Relaxed surfaces of Li2Al2TiSi3O12 (P21)

Miller indices refer to the conventional cell with roughly a = 5.2 Å, b = 9.0 Å, c = 9.6 Å, beta = 109.8°. A slab's termination, or an adsorbate's site, needn't be the most stable one. Unless it was free, the lattice is the bulk crystal's, which may come from another functional.

A (001) slab (8 Al, 8 Li, 48 O, 12 Si and 4 Ti atoms), relaxed in r2SCAN:
80
Lattice="5.181 0 0 0 8.9661 0 0 0 31.7145" pbc="T T F"
O 2.654 4.591 7.847
O 4.656 2.522 7.881
O 1.966 7.168 8.014
O 0.013 8.95 7.995
O 2.03 1.675 8.068
O 4.495 6.482 8.066
Li 3.122 0.057 8.261
Al 3.098 3.03 8.414
Si 0.492 1.489 8.507
Si 3.011 5.974 8.514
Si 0.459 7.488 8.56
O 0.385 1.456 10.157
O 3.159 3.14 10.197
O 2.943 5.959 10.157
O 0.556 7.576 10.181
O 3.282 8.863 10.238
O 0.68 4.4 10.354
Al 4.892 0.03 11.24
Li 2.27 1.503 11.157
Ti 4.833 3.232 11.205
Al 2.307 4.505 11.238
Li 4.909 5.962 11.32
Ti 2.35 7.691 11.296
O 1.337 8.868 12.147
O 3.906 4.395 12.216
O 4.255 1.453 12.35
O 1.455 3.106 12.336
O 1.632 5.95 12.348
O 4.032 7.649 12.291
Si 4.183 1.511 13.977
Si 1.561 3.021 13.953
Si 1.531 5.968 13.992
Al 4.101 7.509 14.049
O 2.695 1.981 14.424
O 0.061 2.661 14.512
O 1.995 4.477 14.545
O 0.007 6.204 14.466
O 2.549 7.018 14.611
O 4.544 0.114 14.696
Li 4.077 4.661 15.116
Li 5.119 0.178 16.599
O 4.652 4.597 17.019
O 1.465 2.535 17.103
O 4.008 1.721 17.249
O 3.954 7.144 17.203
O 2.02 8.96 17.17
O 1.32 6.464 17.291
Si 2.483 1.485 17.722
Al 5.095 3.026 17.665
Si 5.013 5.995 17.738
Si 2.454 7.504 17.761
O 2.383 1.467 19.366
O 5.163 3.166 19.423
O 4.941 5.937 19.365
O 2.56 7.589 19.379
O 0.109 8.878 19.498
O 2.678 4.384 19.567
Li 4.287 1.479 20.394
Ti 1.665 3.208 20.419
Al 1.708 0.022 20.477
Al 4.304 4.513 20.475
Ti 4.363 7.715 20.509
Li 1.744 5.986 20.557
O 3.335 8.883 21.36
O 3.459 3.093 21.534
O 0.733 4.379 21.477
O 0.856 7.623 21.517
O 1.071 1.476 21.558
O 3.63 5.939 21.557
Si 1.003 1.491 23.201
Si 3.556 3.005 23.155
Si 3.523 5.972 23.207
Al 0.917 7.513 23.3
Li 0.893 4.54 23.454
O 4.701 1.999 23.649
O 1.985 6.158 23.646
O 2.049 2.684 23.7
O 4.001 4.467 23.719
O 4.54 7.005 23.833
O 1.361 0.108 23.867

A (10-1) slab (12 Al, 12 Li, 72 O, 18 Si and 6 Ti atoms), relaxed in r2SCAN:
120
Lattice="8.9661 0 0 0 9.4493 0 0 0 29.9548" pbc="T T F"
Li 6.11 7.03 6.925
Li 1.59 4.889 7.484
O 5.927 5.183 7.578
O 3.278 5.689 7.568
O 4.766 7.996 7.59
O 8.752 4.032 7.698
O 7.684 7.024 8.041
Si 3.601 7.183 8.215
O 2.187 7.973 8.47
Ti 7.449 5.259 8.561
Al 4.528 4.899 8.688
Si 8.917 2.975 8.982
O 7.49 2.084 9.143
O 1.356 2.189 9.072
O 4.643 1.867 9.58
Al 7.491 7.842 9.621
O 3.2 4.111 9.701
O 5.909 4.145 9.723
O 4.123 6.458 9.741
Al 2.945 2.353 9.94
Si 6.076 2.519 9.932
Si 1.461 8.022 9.91
O 0.015 8.718 9.952
O 8.723 4.143 10.087
O 7.495 6.234 10.333
O 1.364 6.46 10.428
O 6.43 8.742 10.699
O 2.449 8.878 10.887
Ti 3.063 5.437 11.079
Li 6.053 5.422 11.315
Al 8.922 5.507 11.266
Li 8.238 0.458 11.384
O 6.466 2.293 11.526
O 2.571 2.188 11.64
O 1.472 4.557 12.086
O 4.337 4.925 12.197
Si 5.994 8.549 12.235
O 8.957 2.296 12.296
O 7.597 4.602 12.396
Si 3.019 8.597 12.366
Si 1.505 2.951 12.532
Si 7.501 2.996 12.542
O 3.089 6.985 12.593
O 4.516 9.22 12.573
O 8.868 6.733 12.661
O 5.934 6.992 12.766
O 7.083 9.355 13.13
O 2.037 9.291 13.444
Al 4.473 6.119 13.634
Li 1.458 6.008 13.722
Ti 7.691 6.11 13.831
O 7.096 2.744 14.107
O 1.728 2.867 14.137
O 5.896 5.128 14.532
Li 4.6 0.83 14.611
O 3.112 5.266 14.72
O 4.558 2.81 14.841
Al 7.476 9.198 14.824
Si 5.974 3.564 14.996
O 8.852 5.342 14.96
O 4.369 7.409 14.994
Si 1.491 9.187 14.959
O 0.075 0.491 15.114
Al 2.993 3.553 15.13
O 7.595 7.485 15.235
Li 0.117 2.472 15.344
O 1.413 7.623 15.423
O 6.211 0.435 15.817
O 2.613 0.558 15.848
Ti 3.208 6.642 16.124
Li 5.941 6.743 16.233
Al 8.956 6.633 16.321
O 6.52 3.46 16.511
O 2.6 3.396 16.825
O 1.451 5.759 17.189
O 4.385 6.018 17.294
Si 3.018 0.306 17.412
Si 5.988 0.35 17.422
O 0.033 3.532 17.382
O 7.572 5.766 17.362
Si 7.502 4.155 17.589
O 3.114 8.149 17.559
O 4.474 1.006 17.659
Si 1.511 4.202 17.719
O 8.82 7.826 17.758
O 5.955 8.194 17.869
O 7.054 1.114 18.315
O 1.983 1.008 18.429
Li 3.755 2.844 18.571
Li 1.57 7.329 18.64
Al 4.439 7.244 18.689
Ti 7.546 7.314 18.876
O 6.932 3.873 19.067
O 1.947 4.01 19.256
O 5.847 6.291 19.527
O 3.012 6.517 19.622
O 4.24 8.608 19.867
Si 1.593 0.783 20.023
Al 7.428 0.949 20.015
O 4.498 4.034 20.003
Si 5.944 4.73 20.045
O 8.606 6.293 20.214
O 1.426 8.606 20.232
Al 3.008 4.909 20.334
O 7.683 8.64 20.254
O 0.16 1.435 20.375
O 3.007 1.218 20.812
O 5.839 1.112 20.883
Si 4.434 0.327 20.973
Al 0.045 7.853 21.267
Ti 2.966 7.492 21.394
O 6.67 4.779 21.485
Si 8.084 5.568 21.74
O 3.201 5.727 21.914
O 4.269 8.719 22.257
O 0.283 4.755 22.365
O 7.762 7.063 22.387
O 1.444 7.568 22.376
Li 6.073 7.862 22.47
Li 1.627 5.721 23.03

A (021) slab (12 Al, 12 Li, 72 O, 18 Si and 6 Ti atoms), relaxed in r2SCAN with the first 48 atoms held:
120
Lattice="5.181 0 0 1.1663 20.5288 0 0 0 27.0131" pbc="T T F"
Al 2.884 8.085 11.271
Al 3.464 18.338 11.276
Si 3.004 0.921 11.412
Si 3.651 11.184 11.383
O 5.174 11.719 11.384
O 4.493 1.525 11.64
O 4.503 7.219 11.557
O 5.073 17.425 11.597
O 3.558 9.695 12.079
O 2.631 12.198 12.056
O 4.093 19.965 12.081
O 1.946 1.908 12.21
Li 5.443 8.794 12.55
Li 6.085 18.904 12.625
Al 1.08 11.901 12.744
O 3.163 15.357 12.684
Si 0.448 1.564 12.779
O 2.534 5.015 12.851
O 2.254 7.711 13.047
O 2.789 17.977 13.041
Li 5.238 14.912 13.113
O 0.557 0.146 13.567
O 1.14 10.379 13.628
Li 3.116 3.341 13.748
O 5.191 2.728 13.831
Si 2.177 6.267 13.8
Si 2.696 16.509 13.781
O 5.82 13.172 13.874
Ti 2.828 9.503 14.144
O 1.173 16.18 14.202
Ti 3.519 19.719 14.168
O 0.688 6.073 14.416
O 4.624 8.44 14.524
O 5.207 18.772 14.536
O 3.281 0.596 14.784
O 3.852 10.792 14.806
O 3.716 16.411 14.994
O 3.235 6.284 15.069
Si 4.733 6.944 15.151
Al 5.267 17.135 15.186
Al 5.471 10.031 15.309
Al 6.057 20.307 15.303
Si 0.478 2.878 15.416
O 2.001 3.412 15.417
Si 0.997 13.143 15.445
O 1.899 9.118 15.63
O 2.496 19.442 15.59
O 2.486 13.748 15.673
O 3.245 20.143 7.403
Si 1.882 19.501 7.819
O 2.49 9.641 7.851
O 5.882 20.509 7.909
O 1.755 17.982 8.133
O 5.242 10.111 8.334
O 0.994 7.499 8.353
Li 2.803 6.72 8.629
Si 1.237 9.03 8.731
Li 3.524 17.004 8.715
Al 4.39 20.227 8.706
O 5.277 3.033 8.817
Si 3.747 9.789 8.845
O 5.788 13.429 8.832
O 4.319 5.643 8.994
Li 1.804 2.523 9.101
O 5.267 16.087 9.2
Li 1.068 11.864 9.417
O 3.82 8.336 9.577
O 4.37 18.7 9.573
Si 4.554 4.124 9.652
O 2.683 0.914 9.847
O 3.254 10.997 9.818
Si 5.292 14.56 9.763
Ti 5.359 6.796 10.054
Ti 5.989 17.676 10.079
O 3.048 3.771 10.236
O 1.392 8.983 10.398
O 3.771 14.299 10.393
O 2.619 16.706 10.506
O 2.047 6.535 10.61
O 1.87 19.071 10.745
O 0.345 4.686 10.894
Si 2.663 15.192 11.122
Al 2.064 4.86 11.154
O 1.125 14.64 11.165
O 4.704 3.99 16.044
O 0.383 1.402 16.145
O 0.91 11.658 16.13
Li 2.859 11.316 16.28
O 5.168 14.162 16.263
Li 2.257 0.699 16.433
Al 3.148 3.743 16.69
O 5.187 7 16.69
Si 3.622 14.04 16.837
O 5.611 17.198 16.907
O 4.973 9.577 17.11
O 5.384 19.908 17.178
O 3.236 2.072 17.354
O 3.813 12.478 17.542
Li 1.405 15.596 17.522
Al 1.82 8.834 17.594
Si 4.672 8.067 17.8
Si 5.311 18.447 17.848
O 3.132 15.089 17.869
O 3.139 7.801 18.086
O 2.047 10.448 18.187
Ti 4.767 1.349 18.332
O 2.692 4.373 18.275
Ti 5.498 11.489 18.252
O 1.295 0.142 18.592
Li 2.07 6.113 18.566
O 3.914 18.303 18.698
Si 2.593 19.147 18.711
O 0.713 2.599 18.845
O 0.724 7.996 18.807
Al 2.447 2.686 18.868
Al 2.904 11.797 18.928
O 1.295 18.299 19.027
O 1.397 12.659 19.053
O 4.364 11.142 19.589
O 3.607 1.607 19.696

A (13-1) slab (20 Al, 20 Li, 120 O, 30 Si and 10 Ti atoms), relaxed in r2SCAN with the first 88 atoms held:
200
Lattice="9.4493 0 0 3.3018 17.6372 0 0 0 28.8142" pbc="T T F"
Li 2.472 2.2 11.632
O 3.928 6.484 11.827
O 5.512 15.469 11.779
Li 6.01 0.128 11.924
O 10.967 8.501 11.926
Li 7.841 8.965 11.935
Al 6.645 3.062 11.96
Al 8.308 11.876 11.957
Ti 8.814 14.668 12.12
Ti 7.239 5.93 12.168
O 12.591 17.278 12.205
O 2.885 0.36 12.326
O 3.487 3.936 12.434
O 4.562 8.955 12.497
Si 10.821 9.989 12.532
Si 9.172 1.213 12.589
O 7.872 4.321 12.563
Al 10.316 7.003 12.554
Li 3.031 12.579 12.554
O 5.008 12.76 12.573
O 9.589 13.11 12.558
Si 11.898 15.877 12.588
O 9.235 10.381 12.735
O 7.598 1.6 12.762
O 8.587 7.207 12.826
O 10.293 16.036 12.785
O 5.718 3.103 13.645
O 7.354 11.88 13.625
O 6.464 6.299 13.743
O 8.181 15.099 13.72
O 5.264 0.197 13.894
Al 3.536 0.534 13.941
Si 4.132 3.47 13.889
O 6.861 9.046 13.865
Si 5.255 9.296 13.908
O 2.192 10.201 13.875
Si 5.781 12.219 13.88
O 0.474 1.421 14.045
O 3.116 15.398 13.995
O 1.595 6.456 14.057
Li 3.573 6.559 14.206
O 3.311 2.192 14.353
O 5.029 10.843 14.401
Li 7.111 4.488 14.497
Al 7.745 7.422 14.533
O 2.618 12.861 14.5
Li 8.942 13.325 14.508
Al 9.408 16.236 14.531
Ti 6.613 1.39 14.694
Ti 8.34 10.29 14.741
O 0.941 4 14.778
O 3.986 4.72 14.9
O 4.588 8.296 15.008
O 8.973 8.68 15.137
Al 11.416 11.362 15.128
O 5.663 13.315 15.071
Si 11.921 14.349 15.106
Li 4.131 16.939 15.127
O 6.109 17.12 15.146
O 10.69 17.47 15.132
Si 9.697 2.6 15.161
Si 10.272 5.573 15.162
O 8.699 5.96 15.336
O 10.335 14.74 15.309
O 8.091 2.758 15.359
O 9.688 11.567 15.4
O 6.818 7.463 16.219
O 8.455 16.239 16.198
O 5.98 1.822 16.294
O 7.564 10.659 16.317
O 7.962 13.406 16.439
O 3.293 14.561 16.449
O 6.365 4.557 16.468
Al 4.637 4.894 16.515
Si 5.232 7.83 16.463
Si 6.356 13.656 16.482
Si 6.881 16.578 16.453
O 0.915 2.121 16.568
O 1.575 5.781 16.618
O 2.696 10.815 16.63
Li 4.674 10.919 16.78
O 4.412 6.551 16.926
O 6.129 15.203 16.975
Li 6.741 0.048 17.082
Al 7.207 2.958 17.104
Li 8.212 8.848 17.071
Al 8.846 11.782 17.107
O 3.719 17.22 17.073
O 2.216 0.261 7.331
Li 1.411 1.993 7.375
O 2.793 3.391 7.468
O 6.798 7.582 8.226
O 7.79 16.657 8.333
Li 3.661 17.289 8.336
Si 3.253 0.094 8.465
O 5.507 3.394 8.535
O 7.535 11.713 8.53
O 9.41 1.435 8.56
Si 3.861 3.261 8.562
O 9.947 6.772 8.879
O 10.634 10.557 8.907
O 12.152 15.656 8.912
O 3.996 1.567 9.015
O 5.501 10.153 9.026
Al 8.255 7.331 9.094
Al 5.657 8.442 9.163
Ti 8.762 10.529 9.262
Li 6.781 4.51 9.41
O 9.868 4.063 9.46
Li 8.376 13.397 9.462
Ti 5.99 1.824 9.636
Li 1.994 7.944 9.6
Si 6.242 11.441 9.583
O 11.674 13.023 9.603
Al 8.935 16.388 9.571
O 6.607 0.136 9.817
Al 9.217 2.493 9.829
O 3.996 8.137 9.841
O 3.529 4.312 9.901
O 8.571 8.888 9.875
O 5.421 12.777 9.888
Si 11.496 14.659 9.878
O 5.769 17.276 9.859
Si 9.77 5.534 9.965
Si 10.993 11.663 10.049
O 9.787 14.855 10.018
O 8.119 5.933 10.246
O 7.478 2.858 10.283
O 9.396 11.925 10.407
O 6.196 7.735 10.941
O 7.191 10.894 10.877
O 7.931 16.347 11.118
O 5.344 1.988 11.293
O 5.761 4.747 11.309
Si 4.13 4.891 11.271
O 1.156 5.864 11.297
Si 4.613 7.848 11.314
O 7.485 13.53 11.319
Al 5.712 13.791 11.307
Si 6.302 16.766 11.274
O 2.121 11.045 11.446
O 0.47 2.078 11.471
O 12.065 14.703 11.473
Li 2.043 3.632 16.897
Ti 7.7 5.762 17.288
O 5.173 9.142 17.407
Ti 9.355 14.721 17.359
O 3.457 0.016 17.639
O 3.804 3.798 17.62
O 2.142 8.352 17.602
O 5.634 12.757 17.614
Si 0.2 1.075 17.67
Si 11.274 9.965 17.717
O 9.675 10.195 17.675
Al 3.155 15.723 17.7
O 8.089 1.472 17.777
O 8.492 4.21 17.754
Si 1.401 6.945 17.773
O 9.243 7.105 17.938
O 10.114 12.843 18.03
O 10.839 15.855 18.002
Si 4.595 2.792 18.548
O 6.138 3.019 18.749
Al 6.171 9.84 18.655
O 7.557 11.417 18.683
O 8.642 15.191 18.82
O 7.094 6.204 18.901
O 5.64 0.152 19.038
O 0.979 1.361 19.047
O 1.959 6.159 19.126
O 7.437 8.81 19.053
O 2.202 10.683 19.119
Si 6.177 12.285 19.131
Si 3.983 0.151 19.196
O 3.711 1.817 19.374
O 5.187 11.029 19.398
Si 10.82 12.06 19.396
O 3.675 15.297 19.354
Al 8.378 7.386 19.589
Al 9.985 16.406 19.61
Li 7.622 4.491 19.834
O 2.599 12.99 19.964
Si 1.022 5.311 20.088
Si 11.951 14.553 20.097
Li 6.131 15.185 20.087
Ti 6.936 1.539 20.234
Al 9.907 2.494 20.177
Ti 8.626 10.135 20.203
O 6.461 13.384 20.209
O 6.64 16.88 20.259
O 11.082 17.567 20.344
O 1.529 3.863 20.407
O 9.662 11.797 20.447
O 9.069 5.84 20.471
O 9.388 8.494 20.509
O 8.331 2.864 20.565
O 10.604 15.059 20.676
Li 7.87 12.48 21.246
O 5.816 1.78 21.408
O 7.527 10.561 21.383

A (12-1) slab (16 Al, 16 Li, 96 O, 24 Si and 8 Ti atoms), relaxed in r2SCAN with the first 61 atoms held:
160
Lattice="9.4493 0 0 2.2012 13.5246 0 0 0 27.9683" pbc="T T F"
Si 10.821 13.312 11.598
Si 4.132 6.653 11.69
O 7.034 0.132 11.871
O 3.311 5.31 11.901
Li 0.829 2.325 12.112
Ti 6.613 4.458 12.083
O 6.464 9.459 12.084
O 2.807 2.499 12.165
O 7.388 2.846 12.217
O 1.595 9.552 12.422
Li 7.111 7.537 12.48
Li 3.573 9.626 12.588
O 10.39 7.004 12.663
O 6.861 12.132 12.727
Si 9.697 5.557 12.773
Si 5.255 12.369 12.817
O 3.986 7.688 12.919
O 5.153 1.435 13.03
O 8.091 5.675 12.997
O 2.192 13.264 12.957
Al 7.745 10.41 13.074
Si 3.579 1.719 13.345
Si 10.272 8.475 13.339
O 2.827 0.27 13.595
O 8.699 8.822 13.584
O 5.98 4.578 13.737
O 4.588 11.178 13.706
Ti 8.34 13.186 13.824
O 8.973 11.531 13.906
O 0.417 2.231 14.076
O 0.915 4.819 14.063
Li 6.741 2.686 14.173
Al 9.215 0.641 14.407
O 6.365 7.229 14.428
Al 4.637 7.551 14.538
O 7.487 0.79 14.713
O 3.462 2.568 14.723
Al 7.207 5.539 14.748
O 6.818 10.13 14.736
O 1.575 8.402 14.808
Si 9.72 3.577 14.954
Si 5.232 10.443 15.046
O 8.134 3.923 15.228
O 4.412 9.1 15.257
Ti 7.713 8.249 15.44
O 7.564 13.249 15.441
Li 1.93 6.116 15.468
O 3.908 6.29 15.521
O 8.489 6.636 15.573
Li 8.212 11.327 15.836
O 2.696 13.342 15.778
Li 4.674 13.416 15.945
O 2.041 10.795 16.019
O 5.76 2.398 16.083
Si 10.798 9.347 16.129
Si 4.155 2.635 16.173
O 1.092 3.53 16.313
O 5.086 11.478 16.276
Al 6.645 0.676 16.43
O 6.254 5.225 16.386
O 9.192 9.465 16.353
O 9.761 11.06 7.264
O 7.089 12.864 7.302
Li 5.402 7.219 7.506
O 9.684 8.176 7.549
O 2.715 1.374 7.611
O 5.144 2.486 7.794
O 8.016 1.158 7.976
Li 5.643 4.294 7.986
O 3.777 8.244 7.976
Al 8.186 11.643 7.971
O 7.235 6.598 8.092
Si 9.666 9.657 8.108
Al 5.567 13.353 8.102
Ti 6.156 0.845 8.333
Si 3.713 2.201 8.574
Al 8.789 7.121 8.609
O 8.075 9.981 8.594
Li 3.175 6.389 8.674
Li 11.254 11.746 8.732
O 4.324 12.293 8.719
O 4.914 5.695 8.841
O 9.832 5.79 9.105
O 8.743 12.793 9.186
O 9.162 3.221 9.331
O 4.313 0.843 9.435
Si 8.405 1.813 9.41
O 10.64 9.814 9.391
O 3.08 3.353 9.48
Si 4.168 8.591 9.451
Al 6.322 6.384 9.615
O 5.786 8.296 9.641
O 6.82 1.877 9.874
O 6.372 11.197 9.891
Si 9.12 4.695 10.003
Si 4.795 11.46 10.02
O 8.247 7.881 10.232
O 3.938 10.075 10.169
O 7.557 5.057 10.343
Ti 7.22 9.396 10.384
O 3.45 7.51 10.469
O 9.193 0.998 10.603
O 11.036 11.954 10.787
Li 7.854 12.215 10.797
Al 10.339 10.374 11.004
Al 3.524 3.765 11.115
O 5.227 3.388 11.263
O 5.733 6.33 11.45
O 8.634 10.5 11.403
O 4.541 12.343 11.384
Al 6.165 1.814 11.523
O 9.9 4.574 11.483
Si 11.26 12.309 16.627
Si 4.656 5.448 16.693
O 9.682 12.569 16.743
O 3.82 4.065 16.836
O 3.422 1.502 17.064
Ti 7.203 3.423 17.236
O 6.741 8.373 17.275
O 7.987 1.547 17.411
Li 7.752 6.502 17.442
O 1.607 6.051 17.515
O 1.984 8.6 17.451
O 7.497 11.053 17.735
Al 1.199 4.391 17.759
Al 5.775 11.464 17.877
O 5.588 0.381 18.031
O 9.079 7.738 18.13
Al 8.566 9.649 18.096
O 8.876 4.061 18.213
O 2.268 12.788 18.188
O 4.644 5.912 18.255
Si 1.235 7.42 18.278
Si 4.021 0.772 18.442
O 5.33 12.978 18.539
Si 8.684 0.644 18.671
O 6.354 3.421 18.657
O 5.128 10.093 18.721
Si 6.08 8.84 18.78
O 9.744 10.614 18.971
Ti 8.586 12.245 19.061
O 7.297 6.152 19.244
Li 2.026 11.103 19.27
O 9.617 1.728 19.43
O 1.52 3.898 19.445
Si 5.609 6.2 19.512
Si 9.438 3.323 19.624
O 7.553 9.003 19.599
O 7.573 0.156 19.7
Li 6.017 1.646 19.709
O 4.112 1.77 19.666
O 5.314 7.766 19.729
O 10.591 7.385 19.914
Li 3.2 3.222 20.053
Ti 8.695 7.547 20.118
O 7.566 12.113 20.323
O 8.481 3.773 20.822
Al 7.424 5.14 20.831
O 5.649 5.239 20.81
O 8.284 6.54 21.497

A (010) slab (8 Al, 8 Li, 48 O, 12 Si and 4 Ti atoms), relaxed in r2SCAN with the first 45 atoms held:
80
Lattice="5.181 0 0 -2.0074 9.2336 0 0 0 32.5514" pbc="T T F"
O 1.899 3.649 11.642
O 3.852 5.514 11.632
O -0.01 1.314 11.716
Al 0.29 4.61 11.752
O 0.639 8.063 11.833
Li 2.065 0.726 11.909
Si 4.703 1.872 13.207
O -0.385 3.515 13.183
Li 2.912 4.531 13.213
O 0.919 5.723 13.187
Si 0.997 7.35 13.234
O 3.18 1.391 13.442
O 2.486 7.794 13.703
O 0.542 1.253 14.256
O -0.061 7.89 14.382
Al 2.094 1.821 14.744
Si -1.56 7.332 14.744
O 3.731 5.712 14.834
O 2.033 3.577 14.875
Ti 0.346 4.59 14.956
O -0.678 3.719 16.115
O 1.274 5.585 16.125
Al 2.884 4.623 16.235
O 3.184 7.92 16.2
O 2.534 1.171 16.316
Li 1.109 8.507 16.392
Si 2.177 1.883 17.717
O 2.254 3.511 17.67
Li 0.262 4.703 17.696
O 3.558 5.719 17.666
Si -1.53 7.362 17.69
O -0.007 7.843 17.925
O 0.688 1.439 18.186
O 2.631 7.98 18.739
O 3.235 1.344 18.865
Si 4.733 1.902 19.227
Al 1.08 7.413 19.227
O -0.557 3.521 19.317
Ti 2.828 4.644 19.439
O 1.14 5.657 19.358
O 1.899 3.649 20.608
O 3.852 5.514 20.598
O -0.01 1.314 20.683
Al 0.29 4.61 20.718
O 0.639 8.063 20.799
O 2.66 1.166 7.479
Li 4.187 0.341 7.958
O 3.716 5.58 8.733
Si 2.078 1.849 8.751
O 2.035 3.456 8.906
Li 0.354 4.509 8.884
O 0.489 1.357 9.125
Si -1.423 7.079 9.115
O -0.11 7.908 9.121
O 2.485 7.969 9.366
O 3.109 1.328 10.048
Si 4.642 1.869 10.287
O -0.566 3.492 10.342
Al 1.085 7.421 10.274
Ti 2.811 4.529 10.428
O 1.173 5.677 10.362
Li 1.937 0.568 20.876
Si 4.604 1.887 22.142
O -0.438 3.5 22.129
Li 2.849 4.683 22.196
O 0.977 5.755 22.161
Si 1.031 7.392 22.233
O 3.07 1.406 22.34
O 2.491 7.922 22.7
O -0.067 8.05 23.246
O 0.376 1.229 23.254
Al 1.879 1.99 23.414
O 3.778 5.776 23.438
Si -1.492 7.42 23.684
O 1.818 3.575 23.907
Ti 0.277 4.708 24.122
O 1.287 5.734 25.12
Al 3.023 5.586 25.151
O 3.416 7.344 25.257
O 4.223 4.311 25.38

A (13-1) slab (20 Al, 20 Li, 120 O, 30 Si and 10 Ti atoms), relaxed in r2SCAN with the first 105 atoms held:
200
Lattice="9.4493 0 0 3.3018 17.6372 0 0 0 29.5794" pbc="T T F"
Li 2.472 2.2 11.632
O 3.928 6.484 11.827
O 5.512 15.469 11.779
Li 6.01 0.128 11.924
O 10.967 8.501 11.926
Li 7.841 8.965 11.935
Al 6.645 3.062 11.96
Al 8.308 11.876 11.957
Ti 8.814 14.668 12.12
Ti 7.239 5.93 12.168
O 12.591 17.278 12.205
O 2.885 0.36 12.326
O 3.487 3.936 12.434
O 4.562 8.955 12.497
Si 10.821 9.989 12.532
Si 9.172 1.213 12.589
O 7.872 4.321 12.563
Al 10.316 7.003 12.554
Li 3.031 12.579 12.554
O 5.008 12.76 12.573
O 9.589 13.11 12.558
Si 11.898 15.877 12.588
O 9.235 10.381 12.735
O 7.598 1.6 12.762
O 8.587 7.207 12.826
O 10.293 16.036 12.785
O 5.718 3.103 13.645
O 7.354 11.88 13.625
O 6.464 6.299 13.743
O 8.181 15.099 13.72
O 5.264 0.197 13.894
Al 3.536 0.534 13.941
Si 4.132 3.47 13.889
O 6.861 9.046 13.865
Si 5.255 9.296 13.908
O 2.192 10.201 13.875
Si 5.781 12.219 13.88
O 0.474 1.421 14.045
O 3.116 15.398 13.995
O 1.595 6.456 14.057
Li 3.573 6.559 14.206
O 3.311 2.192 14.353
O 5.029 10.843 14.401
Li 7.111 4.488 14.497
Al 7.745 7.422 14.533
O 2.618 12.861 14.5
Li 8.942 13.325 14.508
Al 9.408 16.236 14.531
Ti 6.613 1.39 14.694
Ti 8.34 10.29 14.741
O 0.941 4 14.778
O 3.986 4.72 14.9
O 4.588 8.296 15.008
O 8.973 8.68 15.137
Al 11.416 11.362 15.128
O 5.663 13.315 15.071
Si 11.921 14.349 15.106
Li 4.131 16.939 15.127
O 6.109 17.12 15.146
O 10.69 17.47 15.132
Si 9.697 2.6 15.161
Si 10.272 5.573 15.162
O 8.699 5.96 15.336
O 10.335 14.74 15.309
O 8.091 2.758 15.359
O 9.688 11.567 15.4
O 6.818 7.463 16.219
O 8.455 16.239 16.198
O 5.98 1.822 16.294
O 7.564 10.659 16.317
O 7.962 13.406 16.439
O 3.293 14.561 16.449
O 6.365 4.557 16.468
Al 4.637 4.894 16.515
Si 5.232 7.83 16.463
Si 6.356 13.656 16.482
Si 6.881 16.578 16.453
O 0.915 2.121 16.568
O 1.575 5.781 16.618
O 2.696 10.815 16.63
Li 4.674 10.919 16.78
O 4.412 6.551 16.926
O 6.129 15.203 16.975
Li 6.741 0.048 17.082
Al 7.207 2.958 17.104
Li 8.212 8.848 17.071
Al 8.846 11.782 17.107
O 3.719 17.22 17.073
Ti 7.713 5.75 17.267
Ti 9.44 14.65 17.315
O 2.041 8.36 17.352
O 5.086 9.08 17.474
O 3.462 0.037 17.645
O 5.689 12.656 17.581
Si 0.271 1.072 17.68
Li 1.93 3.662 17.701
O 3.908 3.843 17.72
O 8.489 4.192 17.705
Si 1.348 6.96 17.735
Si 1.924 9.933 17.736
O 10.073 13.04 17.71
Al 3.068 15.722 17.702
O 8.134 1.463 17.883
O 9.192 7.118 17.933
O 9.799 10.32 17.91
Li 2.109 2.168 6.687
O 2.817 3.653 7.387
O 2.162 0.49 7.487
O 6.206 7.939 8.271
O 7.379 11.387 8.317
Li 4.197 16.627 8.439
O 5.191 2.952 8.487
O 4.664 0.1 8.732
Si 3.624 3.401 8.692
Si 3.062 0.566 8.777
Al 4.973 8.955 8.781
O 12.287 15.519 8.839
O 4.983 10.619 8.931
O 10.606 10.444 8.981
O 9.872 4.206 9.339
Ti 8.629 10.495 9.273
O 3.016 2.049 9.531
Al 7.279 7.522 9.54
Si 6.167 11.591 9.461
Ti 5.994 1.742 9.636
O 11.572 13.015 9.602
Al 9.006 16.561 9.658
Si 9.764 5.749 9.806
O 8.469 8.781 9.808
O 5.539 13.012 9.79
O 6.886 0.15 9.934
O 3.572 4.609 9.854
Si 11.489 14.668 9.861
O 5.673 17.174 9.858
O 8.143 6.083 10.043
O 3.879 8.33 9.97
Li 1.911 8.74 9.999
Si 10.899 11.654 10.05
O 9.853 15.033 9.994
O 7.467 2.833 10.266
Al 9.125 3.092 10.356
O 9.308 11.845 10.402
O 7.083 10.896 10.725
O 6.229 7.57 11.031
O 7.911 16.389 11.078
O 10.512 5.908 11.217
O 5.332 1.952 11.25
Si 4.167 4.913 11.31
Si 4.63 7.848 11.333
Al 5.752 13.8 11.349
Si 6.293 16.752 11.308
O 5.775 4.72 11.38
O 2.102 11.014 11.411
O 12.088 14.737 11.435
O 0.502 2.117 11.485
O 7.468 13.505 11.472
O 10.794 15.957 17.881
Si 4.695 2.878 18.667
O 7.884 11.754 18.75
O 6.243 3 18.802
O 7.057 6.19 18.845
O 5.781 0.134 18.913
Al 5.9 9.509 18.933
O 8.647 15.123 18.881
O 1.057 1.461 19.03
Si 4.156 0.194 19.125
O 1.953 6.311 19.067
O 7.417 8.794 19.062
O 2.681 10.242 19.134
Si 6.348 12.302 19.118
O 3.572 14.9 19.179
O 3.812 1.825 19.394
O 5.425 11.014 19.471
Al 10.039 16.161 19.534
Al 8.429 7.347 19.595
Li 9.138 13.117 19.849
Li 7.789 4.532 19.863
Si 2.622 13.978 20.027
Li 6.851 15.203 19.952
Al 9.949 2.701 20.08
Ti 8.757 10.214 20.06
O 6.42 13.515 20.089
Ti 7.067 1.325 20.217
O 1.537 4.037 20.158
Si 1.275 5.666 20.449
O 9.096 5.854 20.371
O 9.518 8.534 20.394
O 10.151 11.496 20.443
O 10.661 14.58 20.372
O 6.985 17.025 20.388
O 11.028 17.297 20.438
Si 2.257 11.022 20.524
O 3.047 12.531 20.46
O 8.354 2.692 20.602
O 7.648 10.496 21.274
O 5.824 1.508 21.356
O 1.93 6.365 21.697
Li 1.679 8.307 21.652
O 2.565 10.058 21.73
Li 4.464 0.379 21.792
